Relaxed surfaces of Zr2S4GeSe (P3m1)

Miller indices refer to the conventional cell with roughly a = 3.7 Å, c = 18.6 Å. A slab's termination, or an adsorbate's site, needn't be the most stable one. Unless it was free, the lattice is the bulk crystal's, which may come from another functional.

A (0001) slab (1 Ge, 4 S, 1 Se and 2 Zr atoms), relaxed in r2SCAN with the first 2 atoms held:
8
Lattice="3.6834 0 0 -1.8417 3.19 0 0 0 28.7431" pbc="T T F"
Ge 0 2.127 13.542
Se 0 0 14.95
S 0 2.127 7.503
Zr 0 0 8.939
S 1.842 1.063 10.387
S 0 2.127 18.368
Zr 0 0 19.808
S 1.842 1.063 21.246

A (01-18) slab (6 Ge, 24 S, 6 Se and 12 Zr atoms), relaxed in r2SCAN with the first 18 atoms held:
48
Lattice="3.6834 0 0 0 30.6436 0 0 0 27.6224" pbc="T T F"
Ge 0 25.401 11.558
Se 0 27.951 11.564
S 1.842 5.396 12.842
Zr 1.842 7.963 12.822
S 1.842 10.532 12.798
Zr 0 19.309 13.041
S 0 21.883 13.01
S 0 16.743 13.059
Ge 1.842 28.058 13.324
Se 1.842 30.608 13.33
S 0 8.052 14.608
Zr 0 10.619 14.588
S 0 13.189 14.564
S 1.842 19.4 14.825
Zr 1.842 21.965 14.807
S 1.842 24.54 14.776
Ge 0 0.071 15.09
Se 0 2.621 15.096
S 0 2.162 7.655
S 1.842 13.509 7.884
Se 0 22.074 8.511
Zr 1.842 2.83 9.112
S 1.842 5.291 9.224
Zr 0 14.191 9.335
S 0 16.652 9.437
Se 1.842 25.22 9.835
Ge 1.842 22.641 9.954
S 0 2.756 11.005
S 0 7.862 11.042
Zr 0 5.266 11.08
S 1.842 14.122 11.228
Zr 1.842 16.633 11.295
S 1.842 19.231 11.26
Zr 1.842 13.317 16.319
S 1.842 10.721 16.37
S 1.842 15.828 16.395
Zr 0 24.643 16.539
S 0 22.07 16.593
S 0 27.173 16.552
Ge 1.842 2.74 16.894
Se 1.842 5.332 16.972
S 0 13.297 18.183
Zr 0 15.757 18.286
S 1.842 24.678 18.403
Zr 1.842 27.137 18.441
Ge 0 4.566 18.487
S 1.842 16.43 19.744
S 0 27.878 19.87
